Relaxed structures from a DFT study of Ag on Si's site in SiC (P63mc)

They can include metastable forms and reference structures, such as a clean host or a free molecule. Learned potentials proposed many of the starting structures, and made any amorphous part.

A periodic cell (AgC200Si199, net moment 3 μB), relaxed in HSE06:
400
Lattice="15.3638 0 0 -7.6819 13.3055 0 0 0 20.1123" pbc="T T T"
Si 12.291 0 -0.001
Si -1.537 2.661 -0.001
Si 10.754 2.661 -0.001
Si -3.073 5.322 -0.001
Si 0 5.322 -0.001
Si 9.218 5.322 -0.001
Si -4.609 7.984 -0.001
Si -1.537 7.984 -0.001
Si 1.536 7.984 -0.001
Si 7.681 7.984 -0.001
C 4.609 7.743 1.799
C 2.864 10.765 1.799
C 6.354 10.765 1.799
C 0.018 0.025 1.882
C 3.075 0.002 1.883
C 6.142 0.002 1.883
C 9.2 0.025 1.882
C 12.291 0.005 1.888
C -1.537 2.664 1.886
C 1.537 2.66 1.883
C 4.609 2.658 1.883
C 7.68 2.66 1.883
C 10.754 2.664 1.886
C -3.073 5.322 1.886
C -0.003 5.321 1.886
C 3.06 5.294 1.882
C 6.158 5.294 1.882
C 9.22 5.321 1.886
C -4.607 7.982 1.886
C -1.539 7.982 1.886
C 1.532 7.981 1.888
C 7.685 7.981 1.888
C -6.115 10.648 1.882
C -3.073 10.646 1.883
C -0.031 10.648 1.882
Si 0.004 1.785 2.515
Si 3.073 1.774 2.513
Si 6.144 1.774 2.513
Si 9.213 1.785 2.515
Si 12.291 1.779 2.515
Si -1.539 4.436 2.515
Si 1.529 4.426 2.515
Si 4.609 4.429 2.513
Si 7.689 4.426 2.515
Si 10.756 4.436 2.515
Si -3.073 7.094 2.515
Si -0.004 7.094 2.515
Si 3.052 7.067 2.519
Si 6.165 7.067 2.519
Si 9.222 7.094 2.515
Si -4.598 9.756 2.515
Si -1.549 9.756 2.515
Si 1.501 9.755 2.519
Ag 4.609 9.758 2.506
Si 7.717 9.755 2.519
Si -6.14 12.422 2.513
Si -3.073 12.42 2.513
Si -0.006 12.422 2.513
Si 3.057 12.45 2.519
Si 6.16 12.45 2.519
C 0 1.777 4.408
C 3.072 1.774 4.406
C 6.145 1.774 4.406
C 9.217 1.777 4.408
C 12.291 1.775 4.408
C -1.537 4.436 4.407
C 1.534 4.434 4.408
C 4.609 4.434 4.407
C 7.683 4.434 4.408
C 10.755 4.436 4.407
C -3.073 7.096 4.407
C -0.001 7.096 4.408
C 3.071 7.091 4.41
C 6.147 7.091 4.41
C 9.218 7.096 4.408
C -4.607 9.757 4.408
C -1.539 9.757 4.408
C 1.531 9.759 4.41
C 7.687 9.759 4.41
C -6.145 12.419 4.407
C -3.073 12.419 4.406
C -0.002 12.419 4.407
C 3.069 12.422 4.41
C 6.149 12.422 4.41
C 4.609 9.758 4.65
Si 0.003 0.003 5.03
Si 3.073 0.001 5.028
Si 6.144 0.001 5.028
Si 9.214 0.003 5.03
Si 12.291 0.001 5.03
Si -1.537 2.662 5.029
Si 1.536 2.661 5.029
Si 4.609 2.66 5.028
Si 7.681 2.661 5.029
Si 10.754 2.662 5.029
Si -3.073 5.322 5.029
Si -0.001 5.322 5.029
Si 3.071 5.318 5.03
Si 6.146 5.318 5.03
Si 9.219 5.322 5.029
Si -4.609 7.983 5.029
Si -1.537 7.983 5.029
Si 1.536 7.983 5.03
Si 7.682 7.983 5.03
Si -6.141 10.646 5.03
Si -3.073 10.645 5.029
Si -0.005 10.646 5.03
Si 4.609 7.958 5.056
Si 3.05 10.658 5.056
Si 6.168 10.658 5.056
C 0.002 0.002 6.917
C 3.073 0.001 6.914
C 6.145 0.001 6.914
C 9.215 0.002 6.917
C 12.291 0 6.916
C -1.537 2.661 6.915
C 1.536 2.661 6.915
C 4.609 2.661 6.914
C 7.681 2.661 6.915
C 10.754 2.661 6.915
C -3.073 5.322 6.914
C 0 5.322 6.915
C 3.072 5.319 6.917
C 6.145 5.319 6.917
C 9.218 5.322 6.915
C -4.61 7.983 6.915
C -1.537 7.983 6.915
C 1.536 7.984 6.916
C 4.609 7.968 6.942
C 7.681 7.984 6.916
C -6.143 10.646 6.917
C -3.073 10.645 6.915
C -0.003 10.646 6.917
C 3.059 10.652 6.942
C 6.158 10.652 6.942
Si 1.537 0.888 7.544
Si 4.609 0.887 7.543
Si 7.68 0.888 7.544
Si 10.753 0.888 7.544
Si 13.828 0.888 7.544
Si 0 3.548 7.543
Si 3.072 3.547 7.544
Si 6.145 3.547 7.544
Si 9.218 3.548 7.543
Si 12.291 3.548 7.543
Si -1.537 6.209 7.543
Si 1.536 6.209 7.544
Si 7.681 6.209 7.544
Si 10.754 6.209 7.543
Si -3.073 8.871 7.543
Si -0.001 8.871 7.544
Si 9.218 8.871 7.544
Si -4.608 11.532 7.544
Si -1.539 11.532 7.544
Si 4.609 6.199 7.557
Si 3.071 8.87 7.551
Si 6.147 8.87 7.551
Si 1.527 11.537 7.557
Si 4.609 11.533 7.551
Si 7.691 11.537 7.557
C 1.537 0.888 9.436
C 4.609 0.887 9.435
C 7.681 0.888 9.436
C 10.754 0.887 9.436
C 13.827 0.887 9.436
C 0 3.548 9.435
C 3.072 3.547 9.436
C 6.145 3.547 9.436
C 9.218 3.548 9.435
C 12.291 3.548 9.435
C -1.537 6.209 9.435
C 1.536 6.209 9.436
C 4.609 6.204 9.444
C 7.681 6.209 9.436
C 10.754 6.209 9.435
C -3.073 8.871 9.435
C -0.001 8.871 9.436
C 3.072 8.87 9.441
C 6.146 8.87 9.441
C 9.218 8.871 9.436
C -4.609 11.532 9.436
C -1.538 11.532 9.436
C 1.531 11.534 9.444
C 4.609 11.533 9.441
C 7.686 11.534 9.444
Si 0.001 0.002 10.059
Si 3.073 0.001 10.056
Si 6.145 0 10.056
Si 9.217 0.002 10.059
Si 12.291 0.001 10.058
Si -1.537 2.662 10.056
Si 1.536 2.661 10.056
Si 4.609 2.661 10.056
Si 7.681 2.661 10.056
Si 10.754 2.662 10.056
Si -3.073 5.322 10.056
Si -0.001 5.322 10.056
Si 3.071 5.32 10.059
Si 6.146 5.32 10.059
Si 9.218 5.322 10.056
Si -4.609 7.983 10.056
Si -1.537 7.983 10.056
Si 1.535 7.983 10.058
Si 4.609 7.982 10.059
Si 7.682 7.983 10.058
Si -6.143 10.645 10.059
Si -3.073 10.645 10.056
Si -0.003 10.645 10.059
Si 3.071 10.645 10.059
Si 6.147 10.646 10.059
C 0 0.002 11.944
C 3.073 0 11.941
C 6.145 0 11.941
C 9.218 0.002 11.944
C 12.291 0.001 11.943
C -1.537 2.662 11.941
C 1.536 2.661 11.941
C 4.609 2.661 11.941
C 7.682 2.661 11.941
C 10.755 2.662 11.941
C -3.073 5.322 11.942
C -0.001 5.322 11.941
C 3.071 5.322 11.944
C 6.146 5.322 11.944
C 9.219 5.322 11.941
C -4.609 7.983 11.941
C -1.537 7.983 11.941
C 1.535 7.983 11.943
C 4.609 7.983 11.944
C 7.682 7.983 11.943
C -6.145 10.644 11.944
C -3.073 10.644 11.941
C -0.002 10.644 11.944
C 3.072 10.645 11.944
C 6.146 10.645 11.944
Si -0.001 1.776 12.57
Si 3.072 1.774 12.57
Si 6.145 1.774 12.57
Si 9.218 1.776 12.57
Si 12.291 1.775 12.57
Si -1.537 4.436 12.57
Si 1.535 4.435 12.57
Si 4.609 4.435 12.57
Si 7.683 4.435 12.57
Si 10.755 4.436 12.57
Si -3.073 7.096 12.57
Si -0.001 7.096 12.57
Si 3.072 7.096 12.57
Si 6.146 7.096 12.57
Si 9.219 7.096 12.57
Si -4.609 9.757 12.57
Si -1.538 9.757 12.57
Si 1.535 9.757 12.57
Si 4.609 9.758 12.57
Si 7.682 9.757 12.57
Si -6.145 12.419 12.57
Si -3.073 12.418 12.57
Si -0.001 12.419 12.57
Si 3.072 12.419 12.57
Si 6.145 12.419 12.57
C -0.001 1.776 14.46
C 3.072 1.774 14.461
C 6.145 1.774 14.461
C 9.218 1.776 14.46
C 12.291 1.775 14.462
C -1.537 4.436 14.462
C 1.534 4.435 14.46
C 4.609 4.435 14.46
C 7.683 4.435 14.46
C 10.755 4.436 14.462
C -3.073 7.096 14.462
C -0.001 7.096 14.462
C 3.072 7.096 14.461
C 6.146 7.096 14.461
C 9.219 7.096 14.462
C -4.608 9.756 14.46
C -1.538 9.756 14.46
C 1.535 9.757 14.461
C 4.609 9.758 14.461
C 7.682 9.757 14.461
C -6.146 12.419 14.46
C -3.073 12.418 14.461
C -0.001 12.419 14.46
C 3.072 12.419 14.461
C 6.145 12.419 14.461
Si 0 0.003 15.079
Si 3.073 0 15.081
Si 6.145 0 15.081
Si 9.218 0.003 15.079
Si 12.291 0.001 15.082
Si -1.537 2.662 15.083
Si 1.535 2.662 15.081
Si 4.609 2.661 15.081
Si 7.682 2.662 15.081
Si 10.754 2.662 15.083
Si -3.073 5.322 15.084
Si -0.001 5.322 15.083
Si 3.07 5.321 15.079
Si 6.147 5.321 15.079
Si 9.218 5.322 15.083
Si -4.609 7.983 15.083
Si -1.537 7.983 15.083
Si 1.535 7.983 15.082
Si 4.609 7.983 15.08
Si 7.682 7.983 15.082
Si -6.144 10.644 15.079
Si -3.073 10.644 15.081
Si -0.003 10.644 15.079
Si 3.072 10.645 15.08
Si 6.145 10.645 15.08
C 0 0.005 16.962
C 3.073 0 16.966
C 6.145 0 16.966
C 9.217 0.005 16.962
C 12.291 0.002 16.967
C -1.537 2.662 16.969
C 1.535 2.662 16.967
C 4.609 2.661 16.966
C 7.682 2.662 16.967
C 10.754 2.662 16.969
C -3.073 5.322 16.97
C -0.001 5.322 16.969
C 3.069 5.32 16.962
C 6.149 5.32 16.962
C 9.218 5.322 16.969
C -4.609 7.983 16.969
C -1.537 7.983 16.969
C 1.535 7.983 16.967
C 4.609 7.981 16.966
C 7.683 7.983 16.967
C -6.142 10.643 16.962
C -3.073 10.644 16.967
C -0.005 10.643 16.962
C 3.07 10.646 16.966
C 6.147 10.646 16.966
Si 1.537 0.888 17.594
Si 4.609 0.887 17.595
Si 7.68 0.888 17.594
Si 10.754 0.888 17.596
Si 13.827 0.888 17.596
Si 0 3.548 17.598
Si 3.072 3.547 17.594
Si 6.145 3.547 17.594
Si 9.218 3.548 17.598
Si 12.291 3.548 17.598
Si -1.537 6.209 17.598
Si 1.536 6.209 17.596
Si 4.609 6.2 17.582
Si 7.681 6.209 17.596
Si 10.754 6.209 17.598
Si -3.073 8.871 17.598
Si -0.001 8.871 17.596
Si 3.071 8.87 17.592
Si 6.147 8.87 17.592
Si 9.218 8.871 17.596
Si -4.608 11.532 17.594
Si -1.538 11.532 17.594
Si 1.528 11.536 17.582
Si 4.609 11.534 17.592
Si 7.69 11.536 17.582
C 1.539 0.89 19.485
C 4.609 0.887 19.487
C 7.679 0.89 19.485
C 10.754 0.887 19.489
C 13.828 0.887 19.489
C 0 3.548 19.49
C 3.072 3.545 19.485
C 6.146 3.545 19.485
C 9.218 3.548 19.49
C 12.291 3.548 19.49
C -1.537 6.209 19.49
C 1.536 6.209 19.489
C 4.609 6.187 19.463
C 7.681 6.209 19.489
C 10.754 6.209 19.49
C -3.073 8.871 19.49
C -0.001 8.871 19.489
C 3.071 8.87 19.484
C 6.147 8.87 19.484
C 9.218 8.871 19.489
C -4.606 11.533 19.485
C -1.54 11.533 19.485
C 1.517 11.543 19.463
C 4.609 11.533 19.484
C 7.701 11.543 19.463
Si 0.004 0.004 20.107
Si 3.073 0.001 20.108
Si 6.144 0.001 20.108
Si 9.213 0.004 20.107
Si 1.537 2.661 20.109
Si 4.609 2.66 20.108
Si 7.681 2.661 20.109
Si 3.072 5.316 20.107
Si 6.146 5.316 20.107
Si 4.609 7.965 20.076
Si -6.14 10.647 20.107
Si -3.073 10.645 20.109
Si -0.006 10.647 20.107
Si 3.056 10.654 20.076
Si 6.161 10.654 20.076

A periodic cell (AgC200Si199, charge -1, net moment 2 μB), relaxed in HSE06:
400
Lattice="15.3638 0 0 -7.6819 13.3055 0 0 0 20.1123" pbc="T T T"
Si 7.682 2.663 -0.002
Si 6.146 5.323 -0.001
Si 9.217 5.323 -0.001
Si -4.61 7.984 -0.001
Si 4.61 7.984 -0.001
Si 7.682 7.984 0
Si -6.146 10.644 0
Si -3.074 10.644 -0.002
Si 3.073 10.644 -0.002
Si 6.146 10.644 -0.001
C 6.146 0 1.882
C 9.218 0 1.882
C 1.539 2.66 1.876
C 4.614 2.664 1.874
C 7.682 2.662 1.883
C 10.749 2.664 1.874
C 13.825 2.66 1.876
C 0 5.325 1.876
C 3.075 5.324 1.879
C 6.146 5.323 1.885
C 9.217 5.323 1.885
C 12.289 5.324 1.879
C -4.61 7.984 1.885
C -1.541 7.987 1.874
C 1.541 7.987 1.874
C 4.61 7.984 1.885
C 7.682 7.984 1.886
C -6.146 10.644 1.885
C -3.074 10.644 1.883
C 0 10.645 1.882
C 3.073 10.644 1.883
C 6.145 10.644 1.885
C -4.609 13.3 1.874
C 4.608 13.3 1.874
C 7.682 13.303 1.879
Si 0 1.773 2.507
Si 3.081 1.769 2.496
Si 6.146 1.775 2.512
Si 9.217 1.775 2.512
Si 12.282 1.769 2.496
Si -1.538 4.437 2.507
Si 1.538 4.437 2.507
Si 4.608 4.435 2.513
Si 7.682 4.435 2.515
Si 10.755 4.435 2.513
Si -3.072 7.096 2.513
Si 0 7.107 2.496
Si 3.072 7.096 2.513
Si 6.145 7.097 2.516
Si 9.218 7.097 2.516
Si -4.609 9.758 2.515
Si -1.537 9.758 2.512
Si 1.537 9.758 2.512
Si 4.609 9.758 2.515
Si 7.682 9.758 2.516
Si -6.146 12.42 2.513
Si -3.073 12.418 2.512
Si 0 12.419 2.513
Si 3.072 12.418 2.512
Si 6.145 12.42 2.513
C 0 1.771 4.39
C 3.092 1.763 4.368
C 6.148 1.774 4.402
C 9.215 1.774 4.402
C 12.271 1.763 4.367
C -1.539 4.437 4.39
C 1.539 4.437 4.39
C 4.609 4.435 4.404
C 7.682 4.436 4.406
C 10.755 4.435 4.404
C -3.072 7.097 4.404
C 0 7.119 4.367
C 3.072 7.097 4.404
C 6.145 7.097 4.407
C 9.218 7.097 4.407
C -4.61 9.758 4.406
C -1.538 9.761 4.402
C 1.537 9.761 4.402
C 4.609 9.758 4.406
C 7.682 9.758 4.407
C -6.145 12.419 4.404
C -3.071 12.416 4.402
C 0 12.419 4.403
C 3.07 12.416 4.402
C 6.145 12.419 4.404
Si 0 0.006 5.028
Si 3.076 0.002 5.023
Si 6.145 0 5.025
Si 9.218 0 5.025
Si 12.288 0.002 5.023
Si 1.548 2.655 4.995
Si 4.609 2.658 5.023
Si 7.682 2.66 5.027
Si 10.755 2.658 5.023
Si 13.815 2.655 4.995
Si -3.068 5.32 5.028
Si 0 5.337 4.995
Si 3.068 5.32 5.028
Si 6.144 5.321 5.029
Si 9.219 5.321 5.029
Si -4.608 7.983 5.029
Si -1.533 7.985 5.023
Si 1.533 7.985 5.023
Si 4.607 7.983 5.029
Si 7.682 7.984 5.029
Si -6.145 10.647 5.029
Si -3.072 10.645 5.027
Si 0 10.645 5.025
Si 3.072 10.645 5.027
Si 6.145 10.647 5.029
C 1.73 2.55 6.806
C 13.634 2.55 6.806
C 0 5.546 6.805
C 0 -0.001 6.914
C 6.148 -0.001 6.912
C 9.216 -0.001 6.912
C 4.634 2.66 6.911
C 7.682 2.661 6.912
C 10.729 2.66 6.911
C -3.075 5.323 6.914
C 3.074 5.323 6.914
C 6.147 5.324 6.915
C 9.217 5.324 6.915
C -4.611 7.984 6.915
C -1.548 8.007 6.911
C 1.547 8.007 6.911
C 4.611 7.984 6.915
C 7.682 7.984 6.914
C -6.146 10.643 6.915
C -3.072 10.645 6.912
C 0 10.647 6.912
C 3.072 10.645 6.912
C 6.146 10.643 6.915
C -4.595 13.285 6.911
C 4.595 13.285 6.911
Si 1.546 0.876 7.545
Si 4.611 0.886 7.541
Si 7.682 0.887 7.541
Si 10.753 0.886 7.541
Si 13.818 0.877 7.545
Si 3.087 3.546 7.545
Si 6.152 3.548 7.543
Si 9.211 3.548 7.543
Si 12.277 3.546 7.545
Si -1.541 6.223 7.544
Si 1.54 6.223 7.544
Si 4.607 6.208 7.543
Si 7.682 6.21 7.543
Si 10.756 6.208 7.543
Si -3.077 8.877 7.543
Si 0 8.873 7.541
Si 3.076 8.877 7.543
Si 6.146 8.87 7.543
Si 9.217 8.87 7.543
Si -4.606 11.526 7.543
Si -1.536 11.532 7.541
Si 1.536 11.532 7.541
Si 4.605 11.526 7.543
Si 7.682 11.534 7.543
Ag -0.001 3.549 7.581
C 1.538 0.891 9.439
C 4.61 0.887 9.435
C 7.682 0.887 9.434
C 10.754 0.887 9.435
C 13.825 0.891 9.439
C 3.07 3.544 9.439
C 6.146 3.548 9.436
C 9.217 3.548 9.436
C 12.294 3.544 9.439
C -1.532 6.209 9.439
C 1.531 6.209 9.439
C 4.607 6.209 9.436
C 7.682 6.209 9.435
C 10.756 6.209 9.436
C -3.073 8.871 9.436
C 0 8.871 9.435
C 3.072 8.871 9.436
C 6.145 8.871 9.435
C 9.218 8.871 9.435
C -4.609 11.531 9.436
C -1.536 11.532 9.434
C 1.536 11.532 9.434
C 4.608 11.531 9.436
C 7.682 11.533 9.436
C 0 3.548 9.709
Si 0 0.01 10.054
Si 3.069 0.004 10.057
Si 6.144 0.001 10.054
Si 9.219 0.001 10.054
Si 12.294 0.005 10.056
Si -1.524 2.668 10.098
Si 1.524 2.668 10.098
Si 4.604 2.662 10.057
Si 7.682 2.662 10.056
Si 10.76 2.662 10.056
Si -3.065 5.318 10.054
Si 0 5.308 10.098
Si 3.064 5.318 10.054
Si 6.143 5.322 10.055
Si 9.22 5.322 10.055
Si -4.608 7.982 10.055
Si -1.534 7.978 10.056
Si 1.534 7.979 10.056
Si 4.608 7.982 10.055
Si 7.682 7.984 10.055
Si -6.146 10.647 10.055
Si -3.073 10.644 10.056
Si 0 10.643 10.054
Si 3.073 10.645 10.056
Si 6.146 10.647 10.055
C 0 0.002 11.945
C 6.146 0 11.943
C 9.217 0 11.943
C 4.612 2.659 11.947
C 7.682 2.661 11.943
C 10.751 2.659 11.947
C -3.072 5.322 11.945
C 3.071 5.322 11.945
C 6.145 5.322 11.943
C 9.218 5.322 11.943
C -4.609 7.983 11.943
C -1.536 7.987 11.947
C 1.536 7.987 11.947
C 4.608 7.983 11.943
C 7.682 7.984 11.942
C -6.146 10.645 11.943
C -3.072 10.645 11.943
C 0 10.645 11.943
C 3.072 10.645 11.943
C 6.145 10.645 11.943
C -4.606 13.304 11.947
C 4.606 13.304 11.947
C 1.561 2.647 11.99
C 13.802 2.647 11.99
C 0 5.351 11.99
Si 0 1.778 12.581
Si 3.081 1.769 12.592
Si 6.146 1.775 12.57
Si 9.217 1.775 12.57
Si 12.282 1.769 12.592
Si -1.534 4.434 12.581
Si 1.533 4.434 12.581
Si 4.607 4.434 12.57
Si 7.682 4.435 12.569
Si 10.757 4.434 12.57
Si -3.071 7.095 12.57
Si 0 7.107 12.591
Si 3.07 7.095 12.57
Si 6.145 7.096 12.569
Si 9.219 7.096 12.569
Si -4.609 9.758 12.569
Si -1.537 9.758 12.57
Si 1.537 9.758 12.57
Si 4.609 9.758 12.569
Si 7.682 9.758 12.569
Si -6.146 12.421 12.57
Si -3.073 12.418 12.57
Si 0 12.419 12.569
Si 3.073 12.418 12.57
Si 6.145 12.421 12.57
C 0 1.772 14.475
C 3.082 1.769 14.481
C 6.147 1.774 14.464
C 9.216 1.774 14.464
C 12.282 1.769 14.481
C -1.538 4.436 14.475
C 1.538 4.436 14.475
C 4.609 4.435 14.465
C 7.682 4.435 14.462
C 10.754 4.435 14.465
C -3.072 7.097 14.465
C 0 7.107 14.481
C 3.072 7.097 14.465
C 6.145 7.097 14.462
C 9.218 7.097 14.462
C -4.609 9.758 14.462
C -1.537 9.759 14.464
C 1.536 9.759 14.464
C 4.609 9.758 14.462
C 7.682 9.758 14.462
C -6.145 12.419 14.465
C -3.072 12.418 14.464
C 0 12.419 14.462
C 3.071 12.418 14.464
C 6.144 12.419 14.465
Si 0 0 15.086
Si 6.146 0 15.083
Si 9.218 0 15.083
Si 1.539 2.66 15.087
Si 4.612 2.661 15.089
Si 7.682 2.661 15.083
Si 10.751 2.661 15.089
Si 13.825 2.66 15.087
Si -3.073 5.323 15.086
Si 0 5.325 15.087
Si 3.073 5.323 15.086
Si 6.145 5.322 15.082
Si 9.218 5.322 15.082
Si -4.609 7.983 15.082
Si -1.538 7.987 15.088
Si 1.537 7.987 15.088
Si 4.609 7.983 15.082
Si 7.682 7.984 15.082
Si -6.146 10.645 15.082
Si -3.073 10.645 15.083
Si 0 10.645 15.083
Si 3.072 10.645 15.083
Si 6.145 10.645 15.082
Si -4.607 13.303 15.089
Si 4.606 13.303 15.089
C 6.146 0 16.969
C 9.218 0 16.969
C 1.537 2.661 16.973
C 4.612 2.662 16.973
C 7.682 2.662 16.969
C 10.752 2.662 16.973
C 13.826 2.661 16.973
C -3.075 5.324 16.972
C 0 5.324 16.973
C 3.074 5.324 16.972
C 6.146 5.323 16.969
C 9.217 5.323 16.969
C -4.611 7.984 16.969
C -1.539 7.985 16.973
C 1.538 7.985 16.973
C 4.61 7.984 16.969
C 7.682 7.984 16.969
C -6.146 10.644 16.969
C -3.073 10.644 16.969
C 0 10.645 16.969
C 3.073 10.644 16.969
C 6.146 10.644 16.969
C -7.682 13.304 16.972
C -4.609 13.303 16.973
C 4.608 13.303 16.973
Si 1.536 0.886 17.598
Si 4.609 0.887 17.598
Si 7.682 0.888 17.597
Si 10.754 0.887 17.598
Si 13.827 0.886 17.598
Si 0 3.548 17.598
Si 3.073 3.549 17.598
Si 6.147 3.55 17.598
Si 9.216 3.55 17.598
Si 12.29 3.549 17.598
Si -1.537 6.21 17.598
Si 1.537 6.21 17.598
Si 4.61 6.21 17.598
Si 7.682 6.21 17.598
Si 10.753 6.21 17.598
Si -3.075 8.871 17.598
Si 0 8.871 17.598
Si 3.075 8.871 17.598
Si 6.146 8.87 17.598
Si 9.218 8.87 17.598
Si -4.61 11.53 17.598
Si -1.537 11.532 17.597
Si 1.536 11.532 17.597
Si 4.609 11.53 17.598
Si 7.682 11.531 17.598
C 1.536 0.886 19.488
C 4.609 0.887 19.488
C 7.682 0.888 19.489
C 10.754 0.887 19.488
C 13.827 0.886 19.488
C 0 3.548 19.487
C 3.074 3.549 19.488
C 12.29 3.549 19.488
C 6.147 3.55 19.488
C 9.216 3.55 19.487
C -1.538 6.21 19.488
C 1.537 6.21 19.488
C 4.611 6.211 19.489
C 7.682 6.21 19.49
C 10.753 6.211 19.489
C -3.076 8.872 19.487
C 0 8.871 19.488
C 3.075 8.872 19.487
C 6.146 8.87 19.49
C 9.217 8.87 19.49
C -4.61 11.529 19.488
C -1.537 11.531 19.489
C 1.537 11.531 19.489
C 4.61 11.529 19.487
C 7.682 11.53 19.489
Si 0 -0.001 20.109
Si 6.145 0 20.11
Si 9.218 0 20.11
Si -1.537 2.661 20.108
Si 1.536 2.661 20.108
Si 4.611 2.663 20.106
Si 10.752 2.663 20.106
Si -3.074 5.323 20.109
Si 0 5.323 20.108
Si 3.074 5.323 20.109
Si -1.539 7.985 20.106
Si 1.539 7.985 20.106
Si 0 10.645 20.11
Si -4.61 13.303 20.106
Si 4.609 13.303 20.106
